Relaxed crystal structures

SrAu5Al2As (P4/mmm), relaxed in r2SCAN:
{"group": "P4/mmm", "cell": {"a": 4.419, "c": 10.623}, "sites": [["Sr", "1a", 0, 0, 0], ["Au", "1d", 0.5, 0.5, 0.5], ["Au", "4i", 0, 0.5, 0.3358], ["Al", "2h", 0.5, 0.5, 0.2238], ["As", "1c", 0.5, 0.5, 0]]}

SrAu5Al2As (I4mm), relaxed in r2SCAN:
{"group": "I4mm", "cell": {"a": 4.433, "c": 17.909}, "sites": [["Sr", "2a", 0, 0, 0], ["As", "2a", 0, 0, 0.5694], ["Au", "2a", 0, 0, 0.4315], ["Au", "4b", 0, 0.5, 0.1643], ["Au", "4b", 0, 0.5, 0.3353], ["Al", "2a", 0, 0, 0.2522], ["Al", "2a", 0, 0, 0.7533]]}

SrAu5Al2As (Pmn21), relaxed in r2SCAN:
{"group": "Pmn2_1", "cell": {"a": 4.444, "b": 40.517, "c": 7.901}, "sites": [["Sr", "2a", 0, 0.0527, 0.2442], ["Sr", "2a", 0, 0.159, 0.25], ["Sr", "2a", 0, 0.8427, 0.2397], ["Sr", "2a", 0, 0.9473, 0.2475], ["Au", "2a", 0, 0.0002, 0.5806], ["As", "2a", 0, -0.0002, 0.9102], ["Au", "2a", 0, 0.1065, 0.9112], ["As", "2a", 0, 0.1043, 0.5805], ["Au", "2a", 0, 0.2132, 0.579], ["As", "2a", 0, 0.2028, 0.9033], ["Au", "2a", 0, 0.2534, 0.2825], ["Au", "2a", 0, 0.2672, 0.9239], ["Al", "2a", 0, 0.2826, 0.5896], ["Au", "2a", 0, 0.3247, 0.1268], ["Au", "2a", 0, 0.3419, 0.4928], ["Al", "2a", 0, 0.3591, 0.8315], ["Au", "2a", 0, 0.3927, 0.219], ["Au", "2a", 0, 0.4239, 0.8561], ["Al", "2a", 0, 0.4086, 0.5386], ["Au", "2a", 0, 0.4603, 0.3266], ["Au", "2a", 0, 0.4897, 0.6949], ["Al", "2a", 0, 0.4906, 1.0326], ["Au", "2a", 0, 0.532, 0.4047], ["Au", "2a", 0, 0.5548, 1.0513], ["Al", "2a", 0, 0.561, 0.6973], ["Au", "2a", 0, 0.6239, 0.1355], ["Au", "2a", 0, 0.6118, 0.4971], ["Al", "2a", 0, 0.6402, 0.8042], ["Au", "2a", 0, 0.6783, 0.3733], ["Au", "2a", 0, 0.7011, 0.9028], ["Al", "2a", 0, 0.7232, 0.6045], ["Au", "2a", 0, 0.7419, 0.2006], ["Au", "2a", 0, 0.7896, 0.5946], ["Al", "2a", 0, 0.7772, 0.9118], ["Au", "2a", 0, 0.894, 0.9092], ["As", "2a", 0, 0.8954, 0.581]]}

Au2Al (Pnma), relaxed in r2SCAN:
{"group": "Pnma", "cell": {"a": 5.571, "b": 4.433, "c": 8.082}, "sites": [["Au", "4c", 0.0154, 0.25, 0.2026], ["Au", "4c", 0.1721, 0.25, 0.5706], ["Al", "4c", 0.7027, 0.25, 0.6016]]}

SrAu5Al2As (Pmm2), relaxed in r2SCAN:
{"group": "Pmm2", "cell": {"a": 4.588, "b": 4.595, "c": 66.985}, "sites": [["Sr", "1a", 0, 0, 0], ["Sr", "1c", 0.5, 0, 0.0578], ["Sr", "1d", 0.5, 0.5, 0.1144], ["Sr", "1b", 0, 0.5, 0.1708], ["Sr", "1a", 0, 0, 0.2272], ["Sr", "1c", 0.5, 0, 0.2835], ["Sr", "1d", 0.5, 0.5, 0.3396], ["Sr", "1b", 0, 0.5, 0.3968], ["Au", "1d", 0.5, 0.5, 0.9841], ["Au", "1b", 0, 0.5, 0.0388], ["Au", "1a", 0, 0, 0.0952], ["Au", "1c", 0.5, 0, 0.1516], ["Au", "1d", 0.5, 0.5, 0.2079], ["Au", "1b", 0, 0.5, 0.2643], ["Au", "1a", 0, 0, 0.3205], ["Au", "1c", 0.5, 0, 0.3758], ["As", "1d", 0.5, 0.5, 0.0213], ["As", "1b", 0, 0.5, 0.0777], ["As", "1a", 0, 0, 0.1341], ["As", "1c", 0.5, 0, 0.1905], ["As", "1d", 0.5, 0.5, 0.2469], ["As", "1b", 0, 0.5, 0.3033], ["As", "1a", 0, 0, 0.3596], ["As", "1c", 0.5, 0, 0.4144], ["Au", "1a", 0, 0, 0.437], ["Au", "1d", 0.5, 0.5, 0.4375], ["Al", "1b", 0, 0.5, 0.4593], ["Al", "1c", 0.5, 0, 0.4603], ["Au", "1a", 0, 0, 0.4796], ["Au", "1d", 0.5, 0.5, 0.4799], ["Au", "1b", 0, 0.5, 0.5061], ["Au", "1c", 0.5, 0, 0.5061], ["Al", "1a", 0, 0, 0.5271], ["Al", "1d", 0.5, 0.5, 0.5272], ["Au", "1b", 0, 0.5, 0.5479], ["Au", "1c", 0.5, 0, 0.548], ["Au", "1a", 0, 0, 0.5743], ["Au", "1d", 0.5, 0.5, 0.5743], ["Al", "1b", 0, 0.5, 0.5952], ["Al", "1c", 0.5, 0, 0.5952], ["Au", "1a", 0, 0, 0.6161], ["Au", "1d", 0.5, 0.5, 0.6161], ["Au", "1b", 0, 0.5, 0.6426], ["Au", "1c", 0.5, 0, 0.6426], ["Al", "1a", 0, 0, 0.6634], ["Al", "1d", 0.5, 0.5, 0.6635], ["Au", "1b", 0, 0.5, 0.6844], ["Au", "1c", 0.5, 0, 0.6844], ["Au", "1a", 0, 0, 0.7108], ["Au", "1d", 0.5, 0.5, 0.7108], ["Al", "1b", 0, 0.5, 0.7318], ["Al", "1c", 0.5, 0, 0.7318], ["Au", "1a", 0, 0, 0.7527], ["Au", "1d", 0.5, 0.5, 0.7527], ["Au", "1b", 0, 0.5, 0.7792], ["Au", "1c", 0.5, 0, 0.7791], ["Al", "1a", 0, 0, 0.8002], ["Al", "1d", 0.5, 0.5, 0.8002], ["Au", "1b", 0, 0.5, 0.8211], ["Au", "1c", 0.5, 0, 0.8211], ["Au", "1a", 0, 0, 0.8476], ["Au", "1d", 0.5, 0.5, 0.8476], ["Al", "1b", 0, 0.5, 0.8686], ["Al", "1c", 0.5, 0, 0.8687], ["Au", "1a", 0, 0, 0.8896], ["Au", "1d", 0.5, 0.5, 0.8896], ["Au", "1b", 0, 0.5, 0.9168], ["Au", "1c", 0.5, 0, 0.9167], ["Al", "1a", 0, 0, 0.9379], ["Al", "1d", 0.5, 0.5, 0.939], ["Au", "1b", 0, 0.5, 0.9597], ["Au", "1c", 0.5, 0, 0.9594]]}

SrAu5Al2As (P1), relaxed in r2SCAN:
{"group": "P1", "cell": {"a": 6.657, "b": 6.316, "c": 33.668, "alpha": 90.03, "beta": 90.03, "gamma": 90.02}, "sites": [["Sr", "1a", 0.375, 0.875, 0], ["Sr", "1a", 0.8752, 0.3756, -0.0026], ["Sr", "1a", 0.1205, 0.6269, 0.1137], ["Sr", "1a", 0.6298, 0.1246, 0.1141], ["Sr", "1a", 0.3719, 0.3761, 0.226], ["Sr", "1a", 0.8779, 0.8764, 0.2264], ["Sr", "1a", 0.1291, 0.1272, 0.3421], ["Sr", "1a", 0.6249, 0.6272, 0.3395], ["Au", "1a", 0.3808, 0.375, 0.9724], ["Au", "1a", 0.8674, 0.8757, 0.9629], ["Au", "1a", 0.6342, 0.6312, 0.0768], ["Au", "1a", 0.1157, 0.1205, 0.0756], ["Au", "1a", 0.8765, 0.3775, 0.1891], ["Au", "1a", 0.3729, 0.8758, 0.1873], ["Au", "1a", 0.1257, 0.6299, 0.2995], ["Au", "1a", 0.6243, 0.1275, 0.2972], ["As", "1a", 0.3768, 0.3758, 0.0452], ["As", "1a", 0.8735, 0.8742, 0.0387], ["As", "1a", 0.626, 0.6245, 0.1544], ["As", "1a", 0.1226, 0.1272, 0.1536], ["As", "1a", 0.88, 0.3768, 0.267], ["As", "1a", 0.3757, 0.8739, 0.2658], ["As", "1a", 0.1272, 0.6287, 0.3769], ["As", "1a", 0.6248, 0.1276, 0.3737], ["Au", "1a", 0.8666, 0.3725, 0.4189], ["Au", "1a", 0.8552, 0.877, 0.4205], ["Au", "1a", 0.408, 0.3726, 0.4248], ["Au", "1a", 0.399, 0.8738, 0.4232], ["Al", "1a", 0.1314, 0.1247, 0.4589], ["Al", "1a", 0.134, 0.6231, 0.4612], ["Al", "1a", 0.6245, 0.1222, 0.4732], ["Al", "1a", 0.6265, 0.6256, 0.4715], ["Au", "1a", 0.9018, 0.3732, 0.5025], ["Au", "1a", 0.9059, 0.875, 0.5033], ["Au", "1a", 0.3523, 0.3731, 0.51], ["Au", "1a", 0.3532, 0.8754, 0.5093], ["Au", "1a", 0.6452, 0.1243, 0.5557], ["Au", "1a", 0.6434, 0.6246, 0.5551], ["Au", "1a", 0.089, 0.1259, 0.5639], ["Au", "1a", 0.0881, 0.623, 0.5639], ["Al", "1a", 0.3705, 0.3744, 0.5933], ["Al", "1a", 0.369, 0.8747, 0.5929], ["Al", "1a", 0.8687, 0.3747, 0.6096], ["Al", "1a", 0.8702, 0.8745, 0.6094], ["Au", "1a", 0.5874, 0.1236, 0.6387], ["Au", "1a", 0.5877, 0.6257, 0.6383], ["Au", "1a", 0.1475, 0.1249, 0.6472], ["Au", "1a", 0.1481, 0.6249, 0.6473], ["Au", "1a", 0.8513, 0.375, 0.6913], ["Au", "1a", 0.8515, 0.8745, 0.6914], ["Au", "1a", 0.4126, 0.3752, 0.7006], ["Au", "1a", 0.4121, 0.8746, 0.7008], ["Al", "1a", 0.1284, 0.1253, 0.7292], ["Al", "1a", 0.1285, 0.6246, 0.7295], ["Al", "1a", 0.6265, 0.1251, 0.7469], ["Al", "1a", 0.6268, 0.6249, 0.747], ["Au", "1a", 0.9089, 0.3747, 0.7747], ["Au", "1a", 0.9096, 0.8754, 0.7746], ["Au", "1a", 0.3494, 0.375, 0.784], ["Au", "1a", 0.3508, 0.8753, 0.7842], ["Au", "1a", 0.6461, 0.1255, 0.8302], ["Au", "1a", 0.6453, 0.625, 0.8304], ["Au", "1a", 0.087, 0.1243, 0.8368], ["Au", "1a", 0.0857, 0.626, 0.8366], ["Al", "1a", 0.371, 0.3755, 0.8683], ["Al", "1a", 0.3723, 0.875, 0.8683], ["Al", "1a", 0.8709, 0.3751, 0.8842], ["Al", "1a", 0.8697, 0.8754, 0.8843], ["Au", "1a", 0.5923, 0.1282, 0.9159], ["Au", "1a", 0.5954, 0.6221, 0.9164], ["Au", "1a", 0.149, 0.1283, 0.9201], ["Au", "1a", 0.1523, 0.6231, 0.9196]]}

SrAu5Al2As (Pmmn), relaxed in r2SCAN:
{"group": "Pmmn", "origin": 2, "cell": {"a": 4.598, "b": 9.068, "c": 33.83}, "sites": [["Sr", "4e", 0.25, 0.003, 0.9437], ["Sr", "4e", 0.25, -0.0048, 0.1714], ["Au", "2a", 0.25, 0.25, 0.0186], ["As", "2a", 0.25, 0.25, 0.0948], ["Au", "2a", 0.25, 0.25, 0.7962], ["As", "2a", 0.25, 0.25, 0.8708], ["As", "2b", 0.25, 0.75, 0.0171], ["Au", "2b", 0.25, 0.75, 0.0936], ["As", "2b", 0.25, 0.75, 0.7956], ["Au", "2b", 0.25, 0.75, 0.8722], ["Au", "2a", 0.25, 0.25, 0.2525], ["Au", "2b", 0.25, 0.75, 0.2498], ["Al", "4e", 0.25, -0.0043, 0.2941], ["Au", "2a", 0.25, 0.25, 0.3371], ["Au", "2b", 0.25, 0.75, 0.3351], ["Au", "4e", 0.25, -0.0034, 0.3897], ["Al", "2a", 0.25, 0.25, 0.4308], ["Al", "2b", 0.25, 0.75, 0.4323], ["Au", "4e", 0.25, 0.0001, 0.4733], ["Au", "2a", 0.25, 0.25, 0.5258], ["Au", "2b", 0.25, 0.75, 0.5272], ["Al", "4e", 0.25, -0.0005, 0.5684], ["Au", "2a", 0.25, 0.25, 0.6089], ["Au", "2b", 0.25, 0.75, 0.6112], ["Au", "4e", 0.25, 0.0107, 0.6642], ["Al", "2a", 0.25, 0.25, 0.7122], ["Al", "2b", 0.25, 0.75, 0.6998], ["Au", "4e", 0.25, -0.0133, 0.7486]]}

SrAu5Al2As (P21/m), relaxed in r2SCAN:
{"group": "P2_1/m", "cell": {"a": 8.765, "b": 4.432, "c": 37.25, "beta": 83.91}, "sites": [["Sr", "2e", 0.9751, 0.75, 0.0525], ["Sr", "2e", 0.4778, 0.75, 0.0526], ["Sr", "2e", 0.9249, 0.25, 0.1603], ["Sr", "2e", 0.4283, 0.25, 0.1579], ["Au", "2e", 0.2422, 0.25, 0.0176], ["As", "2e", 0.2097, 0.25, 0.0867], ["As", "2e", 0.7416, 0.25, 0.0177], ["Au", "2e", 0.7113, 0.25, 0.0873], ["Au", "2e", 0.1918, 0.75, 0.1208], ["As", "2e", 0.1779, 0.75, 0.1896], ["As", "2e", 0.6991, 0.75, 0.1222], ["Au", "2e", 0.6561, 0.75, 0.1904], ["Al", "2e", 0.8554, 0.25, 0.2633], ["Au", "2e", 0.1541, 0.25, 0.2357], ["Au", "2e", 0.5835, 0.25, 0.2347], ["Al", "2e", 0.6459, 0.75, 0.2667], ["Au", "2e", 0.9261, 0.75, 0.2315], ["Au", "2e", 0.3715, 0.75, 0.2408], ["Al", "2e", 0.3351, 0.25, 0.2884], ["Au", "2e", 0.6235, 0.25, 0.3135], ["Au", "2e", 0.0473, 0.25, 0.3108], ["Al", "2e", 0.1223, 0.75, 0.3412], ["Au", "2e", 0.4116, 0.75, 0.3199], ["Au", "2e", 0.8369, 0.75, 0.3177], ["Al", "2e", 0.7948, 0.25, 0.3681], ["Au", "2e", 0.0911, 0.25, 0.384], ["Au", "2e", 0.5019, 0.25, 0.3863], ["Al", "2e", 0.5853, 0.75, 0.416], ["Au", "2e", 0.8751, 0.75, 0.3985], ["Au", "2e", 0.2924, 0.75, 0.3949], ["Al", "2e", 0.2474, 0.25, 0.4399], ["Au", "2e", 0.5337, 0.25, 0.4623], ["Au", "2e", -0.0609, 0.25, 0.4559], ["Al", "2e", 0.0396, 0.75, 0.4752], ["Au", "2e", 0.3262, 0.75, 0.4718], ["Au", "2e", 0.7274, 0.75, 0.4746]]}

SrAu5Al2As (R3m), relaxed in r2SCAN:
{"group": "R3m", "cell": {"a": 4.388, "c": 232.975}, "sites": [["Al", "3a", 0, 0, 0.3357], ["Al", "3a", 0, 0, 0.6839], ["Al", "3a", 0, 0, 0.0315], ["Al", "3a", 0, 0, 0.3794], ["Al", "3a", 0, 0, 0.7271], ["Al", "3a", 0, 0, 0.0749], ["Al", "3a", 0, 0, 0.4226], ["Al", "3a", 0, 0, 0.7704], ["Al", "3a", 0, 0, 0.1181], ["Al", "3a", 0, 0, 0.466], ["Al", "3a", 0, 0, 0.8136], ["Al", "3a", 0, 0, 0.1615], ["Al", "3a", 0, 0, 0.5092], ["Al", "3a", 0, 0, 0.8571], ["Au", "3a", 0, 0, -0.0001], ["Au", "3a", 0, 0, 0.3468], ["Au", "3a", 0, 0, 0.6949], ["Au", "3a", 0, 0, 0.0426], ["Au", "3a", 0, 0, 0.3904], ["Au", "3a", 0, 0, 0.7382], ["Au", "3a", 0, 0, 0.086], ["Au", "3a", 0, 0, 0.4337], ["Au", "3a", 0, 0, 0.7815], ["Au", "3a", 0, 0, 0.1292], ["Au", "3a", 0, 0, 0.477], ["Au", "3a", 0, 0, 0.8248], ["Au", "3a", 0, 0, 0.1725], ["Au", "3a", 0, 0, 0.5203], ["Au", "3a", 0, 0, 0.6729], ["Au", "3a", 0, 0, 0.0204], ["Au", "3a", 0, 0, 0.3683], ["Au", "3a", 0, 0, 0.716], ["Au", "3a", 0, 0, 0.0638], ["Au", "3a", 0, 0, 0.4115], ["Au", "3a", 0, 0, 0.7593], ["Au", "3a", 0, 0, 0.107], ["Au", "3a", 0, 0, 0.4549], ["Au", "3a", 0, 0, 0.8026], ["Au", "3a", 0, 0, 0.1504], ["Au", "3a", 0, 0, 0.4981], ["Au", "3a", 0, 0, 0.8459], ["Au", "3a", 0, 0, 0.1934], ["Au", "3a", 0, 0, 0.8691], ["Au", "3a", 0, 0, 0.2218], ["Au", "3a", 0, 0, 0.9072], ["Au", "3a", 0, 0, 0.2592], ["Au", "3a", 0, 0, 0.9445], ["Au", "3a", 0, 0, 0.2964], ["Au", "3a", 0, 0, 0.9818], ["As", "3a", 0, 0, 0.2044], ["As", "3a", 0, 0, 0.8889], ["As", "3a", 0, 0, 0.2407], ["As", "3a", 0, 0, 0.9259], ["As", "3a", 0, 0, 0.2778], ["As", "3a", 0, 0, 0.963], ["As", "3a", 0, 0, 0.3148], ["Sr", "3a", 0, 0, 0.5458], ["Sr", "3a", 0, 0, 0.5645], ["Sr", "3a", 0, 0, 0.5832], ["Sr", "3a", 0, 0, 0.6018], ["Sr", "3a", 0, 0, 0.6204], ["Sr", "3a", 0, 0, 0.6391], ["Sr", "3a", 0, 0, 0.6577]]}

SrAu5Al2As (Pmma), relaxed in r2SCAN:
{"group": "Pmma", "cell": {"a": 8.371, "b": 4.5, "c": 9.462}, "sites": [["Sr", "2a", 0, 0, 0], ["Au", "2e", 0.25, 0, 0.3465], ["Au", "2f", 0.25, 0.5, 0.5238], ["Au", "2f", 0.25, 0.5, 0.8125], ["Au", "4i", 0.0817, 0, 0.6671], ["Al", "4j", 0.0649, 0.5, 0.2967], ["As", "2f", 0.25, 0.5, 0.0797]]}

SrAu5Al2As (Pmma), relaxed in PBEsol:
{"group": "Pmma", "cell": {"a": 8.338, "b": 4.471, "c": 9.292}, "sites": [["Sr", "2a", 0, 0, 0], ["Au", "2e", 0.25, 0, 0.3396], ["Au", "2f", 0.25, 0.5, 0.5214], ["Au", "2f", 0.25, 0.5, 0.8139], ["Au", "4i", 0.083, 0, 0.6585], ["Al", "4j", 0.0585, 0.5, 0.2977], ["As", "2f", 0.25, 0.5, 0.0816]]}

SrAu5Al2As (R3m), relaxed in PBEsol:
{"group": "R3m", "cell": {"a": 4.353, "c": 231.628}, "sites": [["Al", "3a", 0, 0, 0.3357], ["Al", "3a", 0, 0, 0.684], ["Al", "3a", 0, 0, 0.0317], ["Al", "3a", 0, 0, 0.3796], ["Al", "3a", 0, 0, 0.7274], ["Al", "3a", 0, 0, 0.0752], ["Al", "3a", 0, 0, 0.423], ["Al", "3a", 0, 0, 0.7708], ["Al", "3a", 0, 0, 0.1186], ["Al", "3a", 0, 0, 0.4665], ["Al", "3a", 0, 0, 0.8143], ["Al", "3a", 0, 0, 0.1621], ["Al", "3a", 0, 0, 0.5099], ["Al", "3a", 0, 0, 0.8579], ["Au", "3a", 0, 0, -0.0001], ["Au", "3a", 0, 0, 0.3469], ["Au", "3a", 0, 0, 0.6951], ["Au", "3a", 0, 0, 0.0428], ["Au", "3a", 0, 0, 0.3906], ["Au", "3a", 0, 0, 0.7385], ["Au", "3a", 0, 0, 0.0863], ["Au", "3a", 0, 0, 0.4341], ["Au", "3a", 0, 0, 0.7819], ["Au", "3a", 0, 0, 0.1297], ["Au", "3a", 0, 0, 0.4776], ["Au", "3a", 0, 0, 0.8254], ["Au", "3a", 0, 0, 0.1732], ["Au", "3a", 0, 0, 0.521], ["Au", "3a", 0, 0, 0.673], ["Au", "3a", 0, 0, 0.0205], ["Au", "3a", 0, 0, 0.3685], ["Au", "3a", 0, 0, 0.7162], ["Au", "3a", 0, 0, 0.0641], ["Au", "3a", 0, 0, 0.4119], ["Au", "3a", 0, 0, 0.7597], ["Au", "3a", 0, 0, 0.1075], ["Au", "3a", 0, 0, 0.4554], ["Au", "3a", 0, 0, 0.8032], ["Au", "3a", 0, 0, 0.151], ["Au", "3a", 0, 0, 0.4988], ["Au", "3a", 0, 0, 0.8466], ["Au", "3a", 0, 0, 0.1942], ["Au", "3a", 0, 0, 0.8697], ["Au", "3a", 0, 0, 0.2222], ["Au", "3a", 0, 0, 0.9076], ["Au", "3a", 0, 0, 0.2595], ["Au", "3a", 0, 0, 0.9448], ["Au", "3a", 0, 0, 0.2967], ["Au", "3a", 0, 0, 0.982], ["As", "3a", 0, 0, 0.2052], ["As", "3a", 0, 0, 0.8895], ["As", "3a", 0, 0, 0.2412], ["As", "3a", 0, 0, 0.9263], ["As", "3a", 0, 0, 0.2781], ["As", "3a", 0, 0, 0.9632], ["As", "3a", 0, 0, 0.3149], ["Sr", "3a", 0, 0, 0.5464], ["Sr", "3a", 0, 0, 0.565], ["Sr", "3a", 0, 0, 0.5836], ["Sr", "3a", 0, 0, 0.6022], ["Sr", "3a", 0, 0, 0.6207], ["Sr", "3a", 0, 0, 0.6393], ["Sr", "3a", 0, 0, 0.6579]]}
